Relaxed structures from a DFT study of La on Hf's site in a stack of amorphous HfO2 between TiN(001) electrodes with 5.2 more O per nm²

They can include metastable forms and reference structures, such as a clean host or a free molecule. Learned potentials proposed many of the starting structures, and made any amorphous part.

A periodic cell (Hf52LaN65O118Ti65), relaxed in r2SCAN:
301
Lattice="10.79 0 0 0 10.79 0 0.7237 -0.3621 28.615" pbc="T T T"
Ti 10.102 3.161 0.037
Ti 2.501 8.202 0.041
N 2.131 10.253 0.021
Ti 4.362 10.691 0.006
N 3.91 1.94 0.107
N 5.549 4.406 0.148
N 9.68 5.232 0.071
N 3.009 6.097 0.084
N 7.218 6.907 0.114
N 8.877 9.405 0.096
N 6.36 0.292 0.182
N 10.488 1.126 0.215
N 7.995 2.752 0.214
N 1.372 3.571 0.189
N 0.534 7.739 0.152
N 4.782 8.6 0.156
N 2.62 8.177 2.148
Ti 6.405 0.313 2.21
N 8.441 0.69 2.2
Ti 10.476 1.069 2.224
N 1.8 1.52 2.175
Ti 3.921 1.945 2.212
N 5.954 2.35 2.223
Ti 7.987 2.75 2.215
N 10.093 3.181 2.192
Ti 1.4 3.576 2.241
N 3.465 4.013 2.165
Ti 5.549 4.398 2.213
N 7.617 4.838 2.183
Ti 9.68 5.27 2.236
N 0.964 5.669 2.181
Ti 3.031 6.084 2.209
N 5.127 6.505 2.17
Ti 7.231 6.916 2.219
N 9.268 7.331 2.171
Ti 0.508 7.777 2.204
Ti 4.737 8.595 2.188
N 6.802 9 2.171
Ti 8.887 9.417 2.196
N 0.131 9.829 2.227
Ti 2.152 10.253 2.194
N 4.285 10.658 2.159
N 6.369 0.285 4.328
Ti 8.441 0.7 4.348
N 10.515 1.112 4.34
Ti 1.804 1.522 4.307
N 3.879 1.94 4.322
Ti 5.952 2.349 4.347
N 8.025 2.767 4.339
Ti 10.101 3.178 4.309
N 1.39 3.6 4.337
Ti 3.467 4.009 4.302
N 5.538 4.426 4.324
Ti 7.616 4.836 4.322
N 9.689 5.261 4.317
Ti 0.97 5.673 4.311
N 3.049 6.09 4.304
Ti 5.124 6.509 4.308
N 7.202 6.923 4.3
Ti 9.277 7.344 4.337
N 0.557 7.755 4.321
Ti 2.638 8.175 4.292
N 4.708 8.587 4.302
Ti 6.782 9.008 4.311
N 8.859 9.418 4.313
N 2.216 10.246 4.307
Ti 4.288 10.662 4.279
Ti 0.137 9.84 4.36
Ti 6.343 0.3 6.443
Ti 10.529 1.141 6.444
Ti 1.401 3.594 6.432
Ti 5.542 4.396 6.423
Ti 9.701 5.24 6.418
Ti 3.048 6.07 6.403
N 5.128 6.504 6.434
Ti 7.205 6.922 6.389
Ti 0.581 7.762 6.431
Ti 4.696 8.618 6.405
N 6.777 9.008 6.441
Ti 8.846 9.449 6.422
Ti 2.247 10.27 6.435
N 4.294 10.665 6.422
N 8.445 0.705 6.474
N 1.806 1.534 6.472
Ti 3.866 1.936 6.456
N 5.952 2.353 6.481
Ti 8.042 2.756 6.45
N 10.111 3.189 6.457
N 3.47 4.01 6.459
N 7.617 4.842 6.459
N 0.978 5.678 6.46
N 9.283 7.35 6.466
N 2.638 8.172 6.455
N 10.943 9.84 6.485
N 7.228 6.921 8.423
N 6.358 0.296 8.522
N 10.549 1.134 8.521
N 3.847 1.945 8.49
N 8.023 2.776 8.501
N 1.414 3.604 8.545
N 5.576 4.412 8.527
N 9.669 5.277 8.467
N 3.055 6.065 8.463
N 0.591 7.788 8.529
N 4.681 8.59 8.476
N 8.848 9.434 8.5
N 2.245 10.26 8.498
Ti 5.153 6.493 8.598
Ti 9.234 7.375 8.617
Ti 7.652 4.861 8.695
Ti 0.994 5.664 8.718
Ti 2.698 8.16 8.688
Ti 6.747 9.021 8.682
Ti 10.961 9.866 8.653
Ti 8.46 0.709 8.839
Ti 1.795 1.549 8.846
Ti 5.964 2.328 8.776
Ti 10.101 3.194 8.867
Ti 3.455 4.014 8.853
Ti 4.263 -0.071 8.998
O 5.24 6.334 10.395
O 6.579 8.804 10.427
O 5.704 2.408 10.549
O 0.708 5.81 10.477
O 9.373 7.404 10.518
O 2.715 7.965 10.549
O 0.267 9.825 10.515
O 8.6 0.83 10.578
O 9.998 3.445 10.574
O 3.724 3.901 10.639
O 7.649 4.928 10.575
O 4.173 0.238 10.693
O 1.847 1.469 10.712
Hf 5.778 4.343 11.321
Hf 0.664 7.879 11.296
Hf 9.642 5.27 11.564
Hf 4.388 7.581 11.843
Hf 7.976 8.475 11.846
Hf 3.684 1.965 11.959
Hf 0.932 0.204 12.119
Hf 8.405 1.405 12.513
O 7.199 2.971 12.516
O 7.448 10.387 12.535
O 5.083 5.786 12.697
O 10.925 6.55 12.681
O 9.728 8.898 12.721
O 1.488 9.142 12.689
O 8.323 6.597 12.775
O 2.272 3.418 12.947
O 4.159 9.22 12.95
O 10.404 1.43 12.99
O 4.765 3.454 13.043
O 6.329 8.2 13.049
O 2.934 6.874 13.063
O 2.496 0.847 13.188
O 9.917 4.199 13.165
O 4.941 1.035 13.574
Hf 3.343 4.996 13.813
Hf 5.913 10.068 13.903
Hf 0.6 3.304 14.117
Hf 9.765 7.38 14.143
Hf 6.234 2.722 14.449
Hf 2.701 8.614 14.36
O 7.564 1.183 14.46
La 6.51 6.34 14.499
O 7.36 4.306 14.814
O 1.534 4.973 14.933
O 0.759 7.796 15.017
Hf 3.265 0.889 15.248
O 4.32 9.763 15.308
O 1.768 10.151 15.317
O 4.539 5.162 15.391
O 9.133 8.823 15.452
O 1.705 2.128 15.571
O 8.664 6.378 15.628
O 10.054 0.601 15.846
O 10.107 3.216 15.784
O 3.118 7.253 15.831
O 4.738 2.303 15.882
O 6.787 9.921 15.883
Hf 10.876 9.503 16.316
Hf 8.686 4.43 16.41
Hf 8.141 0.694 16.489
O 6.06 7.474 16.516
O 7.341 2.626 16.552
Hf 1.316 6.411 16.559
Hf 11.135 1.925 17.114
O 3.52 0.343 17.238
O 10.515 5.317 17.248
Hf 4.453 6.36 17.243
Hf 7.894 8.201 17.155
Hf 5.086 9.732 17.318
O 11.151 7.888 17.549
Hf 5.62 2.691 17.718
O 9.003 9.879 17.713
O 0.767 0.008 17.848
O 6.368 0.698 17.88
O 5.729 4.708 17.871
O 2.62 5.766 17.999
O 9.35 1.642 18.143
O 4.085 8.215 18.121
O 8.171 6.649 18.34
O 8.352 4.275 18.388
O 1.692 2.208 18.626
O 6.592 9.004 18.618
Hf 2.658 0.422 19.092
Hf 9.942 5.873 19.09
O 4.449 1.99 19.245
Hf 10.088 10.469 19.417
O 10.616 3.916 19.497
O 4.857 6.327 19.481
O 4.515 10.235 19.523
Hf 6.841 5.422 19.631
O 6.764 2.713 19.662
Hf 8.833 2.797 19.862
O 9.635 8.404 19.862
Hf 6.29 0.523 19.968
O 1.327 9.892 19.997
Hf 2.854 6.038 20.111
O 0.858 6.501 20.084
Hf 5.176 8.295 20.192
O 8.312 0.554 20.328
O 2.93 4.04 20.357
O 10.56 1.471 20.491
Hf 1.196 2.951 20.586
O 7.082 7.231 20.581
O 8.642 5.033 20.657
O 2.986 7.958 20.846
O 2.635 1.405 20.945
Hf 4.516 2.919 21.08
Hf 0.749 8.313 21.104
O 5.684 4.572 21.342
O 6.391 9.639 21.305
Hf 8.431 8.495 21.554
O 10.181 9.88 21.593
O 5.561 1.294 21.76
O 8.877 2.83 21.969
O 0.615 4.255 22.102
O 9.78 7.127 22.127
O 2.975 5.872 22.224
O 5.169 7.376 22.155
Hf 9.58 0.929 22.362
O 3.816 9.954 22.407
Hf 9.4 5.003 22.64
Hf 2.732 0.78 22.917
O 3.474 2.78 22.902
O 8.164 10.254 22.938
O 0.711 1.421 23.009
O 1.36 8.33 23.043
Hf 5.819 5.603 23.133
Hf 3.439 7.842 23.072
Hf 5.771 -0.285 23.169
O 7.684 5.909 23.23
Hf 1.925 4.815 23.569
O 6.28 3.693 24.17
O 10.87 5.763 24.204
O 4.19 0.891 24.447
O 6.838 1.024 24.359
O 9.242 3.894 24.413
O 6.628 9.1 24.428
O 9.418 1.189 24.513
O 3.816 4.588 24.464
O 1.784 -0.083 24.575
O 4.962 6.771 24.599
O 9.688 8.878 24.644
O 2.386 6.68 24.673
O 4.093 9.059 24.655
Hf 11.231 7.748 24.82
O 1.179 3.354 24.858
Hf 4.666 2.807 24.959
Hf 8.292 10.174 25.094
Hf 11.356 1.444 25.208
Hf 7.807 2.612 25.153
Hf 10.436 4.602 25.947
Hf 5.615 8.249 25.945
Hf 3.036 10.019 26.035
Hf 3.68 5.81 26.105
O 1.278 8.898 26.386
O 6.129 2.478 26.461
O 10.17 6.683 26.57
O 10.25 -0.131 26.726
O 2.286 1.095 26.726
O 8.066 1.051 26.724
O 4.021 3.778 26.744
O 8.44 4.195 26.722
O 1.679 5.257 26.749
O 7.532 8.836 26.724
O 10.643 2.689 26.81
O 5.714 6.26 26.805
O 3.616 7.848 26.813
O 5.007 10.148 26.782
Ti 11.384 9.604 28.022
Ti 6.7 1.943 28.116
Ti 9.132 0.448 28.197
Ti 10.018 6.906 28.372
Ti 8.295 4.438 28.504
Ti 7.56 8.643 28.54
Ti 2.479 1.182 28.557
Ti 4.196 3.605 28.561
Ti 1.686 5.267 28.57
Ti 5.906 6.145 28.596

A periodic cell (Hf52LaN65O118Ti65), relaxed in r2SCAN:
301
Lattice="10.79 0 0 0 10.79 0 0.7237 -0.3621 28.615" pbc="T T T"
Ti 10.09 3.147 0.035
Ti 2.485 8.191 0.041
N 2.118 10.239 0.021
Ti 4.352 10.68 0.009
N 3.899 1.927 0.107
N 5.538 4.394 0.147
N 9.671 5.219 0.071
N 3 6.085 0.085
N 7.207 6.892 0.114
N 0.523 7.726 0.15
N 8.865 9.389 0.098
N 6.349 0.279 0.185
N 10.473 1.11 0.213
N 7.984 2.738 0.214
N 1.362 3.557 0.187
N 4.772 8.587 0.159
N 2.608 8.16 2.148
Ti 6.393 0.293 2.213
N 8.428 0.672 2.203
Ti 10.462 1.051 2.223
N 1.787 1.502 2.172
Ti 3.909 1.929 2.212
N 5.942 2.332 2.226
Ti 7.975 2.731 2.216
N 10.081 3.163 2.191
Ti 1.389 3.558 2.239
N 3.454 3.995 2.163
Ti 5.536 4.38 2.213
N 7.605 4.82 2.183
Ti 9.67 5.252 2.235
N 0.952 5.652 2.179
Ti 3.018 6.064 2.207
N 5.115 6.487 2.171
Ti 7.221 6.899 2.22
N 9.256 7.313 2.171
Ti 0.493 7.759 2.204
Ti 4.727 8.576 2.189
N 6.79 8.982 2.174
Ti 8.874 9.399 2.197
N 0.118 9.811 2.227
Ti 2.139 10.237 2.195
N 4.274 10.64 2.161
N 6.357 0.262 4.336
N 10.502 1.091 4.339
Ti 1.788 1.501 4.302
N 3.867 1.918 4.324
N 8.013 2.745 4.341
Ti 10.085 3.156 4.308
N 1.376 3.579 4.338
Ti 3.456 3.985 4.301
N 5.526 4.401 4.321
Ti 7.603 4.812 4.323
N 9.676 5.24 4.319
Ti 0.956 5.651 4.306
N 3.035 6.066 4.3
Ti 5.111 6.484 4.313
N 7.19 6.901 4.301
Ti 9.263 7.323 4.334
N 0.543 7.733 4.314
Ti 2.625 8.154 4.299
N 4.696 8.565 4.301
Ti 6.768 8.986 4.314
N 8.845 9.397 4.318
N 2.203 10.226 4.302
Ti 4.276 10.642 4.281
Ti 8.43 0.68 4.353
Ti 5.944 2.326 4.351
Ti 0.124 9.82 4.356
Ti 10.522 1.119 6.447
Ti 1.384 3.566 6.436
Ti 5.53 4.361 6.422
Ti 9.693 5.217 6.421
Ti 3.02 6.029 6.398
N 5.113 6.476 6.428
Ti 7.202 6.903 6.391
Ti 0.548 7.735 6.421
N 2.624 8.147 6.447
Ti 4.699 8.597 6.398
Ti 8.817 9.423 6.431
Ti 2.237 10.257 6.422
N 4.283 10.639 6.423
Ti 6.328 0.265 6.458
N 8.431 0.679 6.484
N 1.793 1.512 6.463
Ti 3.851 1.91 6.46
N 5.94 2.321 6.486
Ti 8.031 2.73 6.456
N 10.097 3.165 6.457
N 3.454 3.98 6.459
N 7.605 4.817 6.458
N 0.961 5.65 6.459
N 9.266 7.327 6.465
N 6.763 8.982 6.458
N 10.928 9.817 6.478
N 3.028 6.029 8.447
N 7.208 6.896 8.426
N 10.55 1.108 8.509
N 3.833 1.912 8.5
N 8.008 2.746 8.503
N 5.562 4.37 8.515
N 9.659 5.258 8.476
Ti 5.131 6.455 8.544
N 0.566 7.756 8.49
N 4.67 8.559 8.492
N 8.826 9.409 8.513
N 2.237 10.238 8.48
N 6.345 0.253 8.553
N 1.396 3.58 8.559
Ti 9.231 7.363 8.636
Ti 2.666 8.14 8.599
Ti 10.966 9.841 8.646
Ti 7.636 4.84 8.696
Ti 0.97 5.644 8.745
Ti 8.458 0.673 8.819
Ti 5.955 2.296 8.783
Ti 6.707 8.96 8.753
Ti 1.777 1.518 8.881
Ti 10.083 3.175 8.893
Ti 3.436 3.98 8.855
Ti 4.244 -0.105 9.015
O 5.17 6.237 10.352
O 0.685 5.82 10.516
O 9.406 7.475 10.512
O 2.635 7.937 10.474
O 6.539 8.645 10.516
O 0.351 9.801 10.484
O 8.707 0.811 10.551
O 5.704 2.373 10.563
O 9.95 3.439 10.588
O 3.708 3.857 10.64
O 7.621 4.906 10.56
O 4.145 0.169 10.72
O 1.817 1.43 10.734
Hf 5.76 4.319 11.312
Hf 0.671 7.862 11.342
Hf 9.598 5.305 11.606
Hf 4.224 7.459 11.679
Hf 8.068 8.651 11.845
Hf 3.697 1.925 11.988
Hf 0.9 0.148 12.147
O 7.289 10.545 12.329
Hf 8.407 1.448 12.447
O 7.215 3.01 12.528
O 8.277 6.64 12.635
O 1.697 9.129 12.643
O 9.893 9.114 12.618
O 5.053 5.81 12.653
O 10.799 6.624 12.746
O 10.401 1.431 13.009
O 2.279 3.364 12.971
O 4.773 3.467 13.044
O 2.816 6.809 12.978
O 4.753 8.71 13.108
O 2.511 0.787 13.189
O 9.904 4.187 13.162
O 4.95 1.05 13.593
Hf 3.319 4.981 13.807
O 7.425 8.549 13.779
Hf 0.582 3.291 14.118
Hf 6.153 10.15 14.051
Hf 9.61 7.585 14.153
Hf 2.801 8.601 14.343
O 7.559 1.126 14.443
La 6.442 6.468 14.401
Hf 6.257 2.755 14.453
O 7.292 4.412 14.814
O 1.539 4.964 14.922
O 0.721 7.841 14.988
Hf 3.305 0.915 15.229
O 4.387 9.834 15.259
O 1.857 10.127 15.303
O 4.513 5.211 15.377
O 1.706 2.128 15.572
O 8.614 6.487 15.588
O 9.232 8.954 15.598
O 10.102 3.285 15.805
O 3.123 7.279 15.79
O 10.114 0.656 15.893
O 4.762 2.346 15.884
O 6.835 9.999 16.031
Hf 8.66 4.52 16.381
Hf 10.992 9.552 16.363
O 7.361 2.664 16.506
Hf 1.304 6.456 16.509
O 6.05 7.534 16.493
Hf 8.213 0.743 16.555
Hf 11.159 2.01 17.135
O 3.543 0.379 17.235
O 10.474 5.431 17.208
Hf 4.467 6.383 17.225
Hf 7.89 8.269 17.155
Hf 5.085 9.763 17.344
O 0.489 7.959 17.577
Hf 5.643 2.724 17.72
O 8.994 9.94 17.809
O 0.804 0.086 17.89
O 6.403 0.77 17.928
O 5.741 4.746 17.857
O 2.622 5.806 17.964
O 4.068 8.243 18.099
O 9.364 1.697 18.16
O 8.165 6.698 18.329
O 8.356 4.322 18.361
O 1.745 2.271 18.616
O 6.578 9.032 18.64
Hf 2.676 0.464 19.095
Hf 9.943 5.929 19.082
O 4.47 2.03 19.253
O 10.636 3.956 19.438
Hf 10.107 10.516 19.448
O 4.876 6.367 19.465
O 4.524 10.269 19.523
Hf 6.847 5.448 19.622
O 6.777 2.799 19.678
Hf 8.844 2.855 19.867
O 9.67 8.399 19.876
Hf 6.302 0.567 19.99
O 1.35 9.931 20.02
Hf 2.864 6.079 20.079
O 0.869 6.522 20.085
Hf 5.189 8.328 20.204
O 2.954 4.088 20.34
O 8.324 0.629 20.361
O 10.58 1.527 20.499
Hf 1.216 3.004 20.547
O 8.668 5.066 20.641
O 7.099 7.256 20.591
O 3.001 7.985 20.839
O 2.64 1.451 20.942
Hf 4.521 2.962 21.084
Hf 0.765 8.338 21.098
O 5.687 4.615 21.347
O 6.4 9.678 21.311
Hf 8.451 8.5 21.569
O 10.18 9.912 21.583
O 5.559 1.336 21.771
O 8.89 2.88 21.976
O 0.625 4.269 22.084
O 2.971 5.9 22.21
O 9.803 7.151 22.154
O 5.18 7.405 22.159
Hf 9.575 0.963 22.366
O 3.818 9.977 22.403
Hf 9.414 5.011 22.644
Hf 2.731 0.802 22.909
O 3.447 2.824 22.897
O 8.18 10.267 22.947
O 0.704 1.419 23.026
O 1.368 8.354 23.042
Hf 5.835 5.628 23.139
Hf 3.443 7.855 23.069
Hf 5.766 -0.258 23.176
O 7.702 5.932 23.229
Hf 1.949 4.809 23.549
O 6.295 3.715 24.173
O 10.883 5.755 24.198
O 4.204 0.92 24.416
O 6.844 1.048 24.354
O 9.246 3.904 24.416
O 6.62 9.127 24.435
O 9.417 1.205 24.521
O 3.84 4.609 24.458
O 1.799 -0.073 24.574
O 4.963 6.792 24.597
O 9.679 8.873 24.649
O 2.388 6.68 24.666
O 4.084 9.073 24.657
Hf 11.225 7.744 24.796
O 1.19 3.357 24.857
Hf 4.679 2.823 24.954
Hf 8.296 10.183 25.095
Hf 11.362 1.449 25.205
Hf 7.814 2.625 25.162
Hf 10.447 4.601 25.945
Hf 5.609 8.258 25.943
Hf 3.018 10.004 26.044
Hf 3.673 5.814 26.103
O 1.263 8.889 26.378
O 6.125 2.482 26.463
O 10.164 6.674 26.568
O 10.229 -0.147 26.726
O 8.052 1.043 26.728
O 2.275 1.084 26.731
O 4.009 3.775 26.738
O 8.438 4.189 26.724
O 1.676 5.255 26.75
O 7.525 8.828 26.727
O 10.638 2.684 26.808
O 5.705 6.258 26.803
O 3.608 7.846 26.814
O 4.993 10.148 26.785
Ti 11.364 9.592 28.015
Ti 6.69 1.932 28.115
Ti 9.116 0.434 28.2
Ti 10.009 6.891 28.367
Ti 8.287 4.426 28.505
Ti 7.55 8.627 28.539
Ti 2.467 1.167 28.561
Ti 4.184 3.591 28.554
Ti 1.678 5.254 28.571
Ti 5.894 6.13 28.591

A periodic cell (Hf52LaN65O118Ti65), relaxed in HSE06:
301
Lattice="10.79 0 0 0 10.79 0 0.7237 -0.3621 28.615" pbc="T T T"
Ti 5.165 6.501 0.013
Ti 4.348 10.661 0.043
N 3.887 1.925 0.136
Ti 10.083 3.148 0.066
N 9.666 5.215 0.104
N 2.986 6.081 0.123
N 7.194 6.891 0.136
Ti 2.44 8.169 0.082
N 8.847 9.375 0.13
N 2.116 10.23 0.065
N 6.333 0.282 0.208
N 10.448 1.111 0.242
N 7.969 2.746 0.237
N 1.356 3.545 0.213
N 5.527 4.397 0.168
N 0.521 7.702 0.184
N 4.777 8.595 0.19
Ti 6.393 0.334 2.239
N 8.414 0.674 2.204
Ti 10.421 1.025 2.247
N 1.777 1.493 2.185
Ti 3.939 1.921 2.235
N 5.937 2.334 2.21
Ti 7.928 2.76 2.247
N 10.078 3.167 2.206
N 3.439 3.993 2.168
Ti 5.501 4.34 2.239
N 7.599 4.824 2.19
N 0.948 5.643 2.189
Ti 2.978 6.071 2.244
N 5.101 6.493 2.188
Ti 7.241 6.872 2.248
N 9.242 7.304 2.166
Ti 0.457 7.767 2.237
N 2.596 8.164 2.161
Ti 4.737 8.606 2.223
N 6.782 8.979 2.189
Ti 8.875 9.362 2.225
N 0.101 9.814 2.227
Ti 2.11 10.23 2.222
N 4.268 10.639 2.171
Ti 1.415 3.542 2.273
Ti 9.692 5.282 2.266
N 6.346 0.259 4.332
Ti 8.456 0.686 4.348
N 10.495 1.09 4.334
Ti 1.738 1.529 4.304
N 3.855 1.922 4.322
N 8.006 2.743 4.337
Ti 10.075 3.121 4.314
N 1.367 3.585 4.342
Ti 3.449 4.015 4.302
N 5.525 4.408 4.322
Ti 7.596 4.82 4.32
N 9.661 5.237 4.321
Ti 0.944 5.616 4.303
N 3.031 6.062 4.307
Ti 5.117 6.524 4.312
N 7.181 6.907 4.3
Ti 9.225 7.336 4.334
N 0.537 7.732 4.319
Ti 2.665 8.13 4.304
N 4.684 8.568 4.304
Ti 6.714 8.978 4.318
N 8.834 9.404 4.318
N 2.197 10.226 4.303
Ti 4.246 10.607 4.283
Ti 5.957 2.318 4.353
Ti 0.139 9.861 4.357
Ti 6.33 0.306 6.433
Ti 10.496 1.098 6.419
Ti 3.874 1.901 6.436
Ti 7.993 2.757 6.427
N 10.094 3.168 6.436
Ti 1.411 3.56 6.41
Ti 5.492 4.322 6.395
N 7.599 4.819 6.448
Ti 9.719 5.258 6.399
Ti 2.978 6.042 6.372
N 5.106 6.478 6.414
Ti 7.23 6.878 6.362
Ti 0.518 7.751 6.405
N 2.621 8.154 6.442
Ti 4.691 8.633 6.372
N 6.758 8.983 6.441
Ti 8.826 9.395 6.407
Ti 2.218 10.266 6.396
N 4.279 10.638 6.421
N 8.425 0.684 6.468
N 1.785 1.512 6.457
N 5.936 2.325 6.49
N 3.444 3.985 6.458
N 0.96 5.65 6.456
N 9.257 7.329 6.465
N 10.919 9.826 6.476
N 9.654 5.267 8.437
N 3.019 6.039 8.421
N 7.205 6.898 8.398
N 6.342 0.264 8.516
N 10.541 1.108 8.484
N 3.833 1.919 8.469
N 8.001 2.753 8.465
N 1.395 3.588 8.527
N 5.559 4.377 8.486
Ti 5.134 6.463 8.509
N 0.558 7.765 8.46
N 4.663 8.565 8.468
N 8.823 9.41 8.478
N 2.226 10.243 8.456
Ti 9.212 7.375 8.612
Ti 2.677 8.128 8.574
Ti 10.981 9.858 8.625
Ti 7.632 4.848 8.658
Ti 0.962 5.642 8.716
Ti 6.691 8.963 8.712
Ti 8.457 0.673 8.783
Ti 1.772 1.536 8.837
Ti 5.957 2.304 8.754
Ti 10.078 3.174 8.834
Ti 3.437 3.989 8.817
Ti 4.231 -0.094 8.968
O 5.154 6.248 10.316
O 2.624 7.937 10.442
O 8.664 0.827 10.502
O 5.714 2.392 10.52
O 9.96 3.451 10.513
O 7.617 4.9 10.513
O 0.678 5.828 10.469
O 9.391 7.459 10.475
O 6.558 8.659 10.462
O 0.336 9.805 10.457
O 3.71 3.864 10.593
O 4.153 0.182 10.656
O 1.838 1.442 10.687
Hf 5.753 4.338 11.261
Hf 0.65 7.866 11.312
Hf 9.606 5.286 11.575
Hf 4.21 7.457 11.66
Hf 8.052 8.605 11.828
Hf 3.713 1.936 11.955
Hf 0.941 0.164 12.096
O 7.312 10.51 12.322
Hf 8.411 1.415 12.423
O 7.231 2.979 12.515
O 5.067 5.819 12.627
O 8.283 6.607 12.62
O 9.873 9.047 12.589
O 1.686 9.128 12.615
O 10.805 6.601 12.707
O 10.408 1.391 12.956
O 2.306 3.363 12.959
O 4.793 3.472 13.004
O 2.826 6.804 12.97
O 9.94 4.153 13.114
O 4.726 8.724 13.073
O 2.536 0.792 13.154
O 4.963 1.048 13.574
Hf 3.342 4.98 13.79
O 7.395 8.51 13.758
Hf 6.161 10.134 14.034
Hf 0.611 3.297 14.108
Hf 9.626 7.556 14.13
Hf 2.799 8.593 14.32
O 7.558 1.104 14.432
Hf 6.27 2.737 14.419
La 6.464 6.429 14.395
O 7.305 4.387 14.815
O 1.562 4.957 14.906
O 0.733 7.828 14.967
Hf 3.323 0.905 15.211
O 4.401 9.832 15.245
O 1.868 10.123 15.278
O 4.527 5.221 15.359
O 1.722 2.118 15.554
O 8.633 6.453 15.568
O 9.242 8.919 15.583
O 10.133 3.282 15.794
O 3.13 7.284 15.784
O 10.117 0.647 15.881
O 4.784 2.336 15.866
O 6.848 9.983 16.021
Hf 10.998 9.544 16.339
Hf 8.681 4.504 16.375
Hf 8.219 0.732 16.549
O 7.383 2.653 16.504
Hf 1.32 6.458 16.506
O 6.074 7.509 16.477
Hf 11.176 1.985 17.115
Hf 7.899 8.261 17.147
O 3.549 0.374 17.225
O 10.495 5.423 17.215
Hf 4.479 6.391 17.219
Hf 5.098 9.766 17.334
O 0.515 7.963 17.549
Hf 5.662 2.729 17.706
O 9.009 9.936 17.791
O 0.816 0.07 17.873
O 6.405 0.765 17.906
O 5.748 4.749 17.862
O 2.637 5.82 17.967
O 4.096 8.242 18.096
O 9.391 1.69 18.159
O 8.186 6.697 18.336
O 8.38 4.323 18.361
O 1.731 2.255 18.63
O 6.588 9.03 18.623
Hf 2.684 0.463 19.089
Hf 9.954 5.902 19.087
O 4.484 2.041 19.243
Hf 10.116 10.523 19.442
O 10.645 3.954 19.469
O 4.883 6.371 19.472
O 4.538 10.272 19.513
O 6.798 2.786 19.647
Hf 6.859 5.457 19.619
Hf 8.857 2.848 19.87
O 9.68 8.433 19.88
Hf 6.312 0.58 19.966
O 1.347 9.94 20.021
Hf 2.869 6.091 20.087
O 0.874 6.539 20.082
Hf 5.204 8.332 20.205
O 2.945 4.096 20.34
O 8.334 0.636 20.355
O 10.584 1.523 20.517
Hf 1.223 2.994 20.569
O 8.664 5.059 20.646
O 7.102 7.265 20.588
O 3.005 7.994 20.85
O 2.662 1.443 20.949
Hf 4.508 2.97 21.08
Hf 0.768 8.347 21.109
O 6.424 9.692 21.29
O 5.69 4.608 21.355
Hf 8.459 8.513 21.558
O 10.184 9.922 21.598
O 5.582 1.36 21.744
O 8.914 2.879 21.982
O 0.629 4.271 22.101
O 9.805 7.16 22.145
O 2.973 5.914 22.223
O 5.187 7.404 22.172
Hf 9.596 0.964 22.387
O 3.875 9.97 22.446
Hf 9.415 5.002 22.655
Hf 2.769 0.8 22.93
O 3.432 2.843 22.89
O 0.726 1.415 23.045
O 8.174 10.262 22.963
Hf 5.837 5.634 23.146
Hf 3.456 7.868 23.095
O 1.374 8.364 23.062
Hf 5.835 -0.198 23.152
O 7.703 5.92 23.227
Hf 1.957 4.817 23.558
O 6.303 3.728 24.217
O 10.871 5.762 24.217
O 4.292 0.958 24.359
O 6.91 1.075 24.362
O 9.252 3.902 24.442
O 3.838 4.61 24.486
O 6.571 9.193 24.487
O 1.852 -0.02 24.621
O 9.448 1.19 24.555
O 4.967 6.795 24.62
O 2.375 6.665 24.688
O 9.664 8.865 24.678
O 3.996 9.039 24.735
Hf 11.217 7.746 24.808
O 1.192 3.377 24.881
Hf 4.696 2.841 24.98
Hf 8.292 10.19 25.129
Hf 11.383 1.479 25.224
Hf 7.832 2.636 25.208
Hf 10.453 4.609 25.973
Hf 5.574 8.27 25.97
Hf 3.659 5.812 26.133
Hf 2.974 9.97 26.13
O 1.215 8.897 26.417
O 6.123 2.478 26.495
O 10.166 6.667 26.614
O 10.177 -0.168 26.793
O 2.259 1.073 26.793
O 8.043 1.057 26.77
O 10.646 2.692 26.841
O 4.012 3.782 26.775
O 8.449 4.201 26.765
O 1.673 5.247 26.796
O 7.501 8.825 26.764
O 4.954 10.142 26.832
O 5.676 6.273 26.852
O 3.578 7.828 26.874
Ti 11.287 9.626 28.035
Ti 6.664 1.944 28.146
Ti 9.069 0.461 28.257
Ti 10.007 6.865 28.4
Ti 8.28 4.419 28.537
Ti 2.459 1.173 28.607
Ti 4.171 3.6 28.581
Ti 1.671 5.229 28.608
Ti 7.538 8.616 28.561
